Relaxed crystal structures

Tb2Pt12Si7 (P-3), relaxed in r2SCAN:
{"group": "P-3", "cell": {"a": 9.886, "c": 3.928}, "sites": [["Tb", "2d", "1/3", "2/3", 0.2529], ["Pt", "6g", 0.0739, 0.4536, 0.7504], ["Pt", "6g", 0.1132, 0.2604, 0.2565], ["Si", "1a", 0, 0, 0], ["Si", "6g", 0.1162, 0.7119, 0.7524]]}

TbPt7Ge2 (I4/mmm), relaxed in r2SCAN:
{"group": "I4/mmm", "cell": {"a": 4.06, "c": 20.443}, "sites": [["Tb", "2a", 0, 0, 0], ["Pt", "2b", 0, 0, 0.5], ["Pt", "4d", 0, 0.5, 0.25], ["Pt", "8g", 0, 0.5, 0.1036], ["Ge", "4e", 0, 0, 0.3248]]}

TbPt7Ge2 (I4/mmm), relaxed in r2SCAN:
{"group": "I4/mmm", "cell": {"a": 4.039, "c": 20.767}, "sites": [["Tb", "2b", 0, 0, 0.5], ["Pt", "2a", 0, 0, 0], ["Pt", "4d", 0, 0.5, 0.25], ["Pt", "8g", 0, 0.5, 0.104], ["Ge", "4e", 0, 0, 0.3237]]}

Pt5Cu2Si (Pbam), relaxed in r2SCAN:
{"group": "Pbam", "cell": {"a": 5.361, "b": 10.35, "c": 4.029}, "sites": [["Pt", "2a", 0, 0, 0], ["Pt", "4g", 0.0807, 0.2692, 0], ["Pt", "4h", 0.1845, 0.6013, 0.5], ["Cu", "4h", 0.1663, 0.8576, 0.5], ["Si", "2c", 0, 0.5, 0]]}

Pt5Zn2Si (Pbam), relaxed in r2SCAN:
{"group": "Pbam", "cell": {"a": 5.477, "b": 10.496, "c": 3.997}, "sites": [["Pt", "2a", 0, 0, 0], ["Pt", "4g", 0.0811, 0.2709, 0], ["Pt", "4h", 0.1848, 0.5995, 0.5], ["Zn", "4h", 0.1541, 0.8538, 0.5], ["Si", "2c", 0, 0.5, 0]]}

Pt40Cu14Zn2Si8C (Cm), no spin, relaxed in r2SCAN:
{"group": "Cm", "cell": {"a": 10.884, "b": 16.15, "c": 10.389, "beta": 90.28}, "sites": [["C", "2a", 0.0472, 0, 0.8326], ["Pt", "2a", 0.974, 0, 0.0021], ["Pt", "2a", 0.5045, 0, -0.0069], ["Pt", "2a", 0.25, 0, 0.5073], ["Pt", "2a", 0.7421, 0, 0.5], ["Pt", "2a", 0.0415, 0, 0.2573], ["Pt", "2a", 0.5436, 0, 0.2674], ["Pt", "2a", 0.4609, 0, 0.7223], ["Pt", "2a", 0.9391, 0, 0.6873], ["Pt", "2a", 0.2179, 0, 0.7799], ["Pt", "2a", 0.707, 0, 0.7747], ["Pt", "2a", 0.2909, 0, 0.2402], ["Pt", "2a", 0.7928, 0, 0.2284], ["Si", "2a", 0.0328, 0, 0.4807], ["Si", "2a", 0.5168, 0, 0.4986], ["Si", "2a", 0.2828, 0, 0.0123], ["Si", "2a", 0.7445, 0, -0.0006], ["Pt", "4b", 0.0916, 0.1316, 0.5966], ["Pt", "4b", 0.5887, 0.1323, 0.5982], ["Pt", "4b", 0.4081, 0.1196, 0.3998], ["Pt", "4b", 0.9085, 0.1184, 0.3995], ["Pt", "4b", 0.1576, 0.1172, 0.0976], ["Pt", "4b", 0.657, 0.1231, 0.1048], ["Pt", "4b", 0.3428, 0.1294, 0.9016], ["Pt", "4b", 0.8335, 0.1338, 0.9039], ["Zn", "4b", 0.0736, 0.1319, 0.8564], ["Cu", "4b", 0.5808, 0.1266, 0.8546], ["Cu", "4b", 0.4182, 0.1233, 0.1445], ["Cu", "4b", 0.9169, 0.1292, 0.147], ["Cu", "4b", 0.1676, 0.1246, 0.3556], ["Cu", "4b", 0.6697, 0.1262, 0.3578], ["Cu", "4b", 0.3312, 0.1248, 0.644], ["Cu", "4b", 0.8218, 0.1292, 0.6431], ["Pt", "4b", 0.0058, 0.251, 0.006], ["Pt", "4b", 0.2572, 0.2487, 0.4957], ["Pt", "4b", 0.0385, 0.2504, 0.2754], ["Pt", "4b", 0.4549, 0.2502, 0.7335], ["Pt", "4b", 0.2066, 0.2479, 0.7653], ["Pt", "4b", 0.288, 0.2471, 0.228], ["Si", "4b", -0.0185, 0.2491, 0.4995], ["Si", "4b", 0.2347, 0.2481, 0.0026]]}

CaPt4Si2 (Pnma), relaxed in r2SCAN:
{"group": "Pnma", "cell": {"a": 9.595, "b": 3.564, "c": 13.502}, "sites": [["Ca", "4c", 0.6061, 0.75, 0.3279], ["Pt", "4c", 0.8513, 0.25, 0.2536], ["Pt", "4c", 0.1003, 0.25, 0.3648], ["Pt", "4c", 0.8238, 0.25, 0.4649], ["Pt", "4c", 0.402, 0.25, 0.4581], ["Si", "4c", 0.9254, 0.75, 0.3746], ["Si", "4c", 0.2919, 0.75, 0.3721]]}
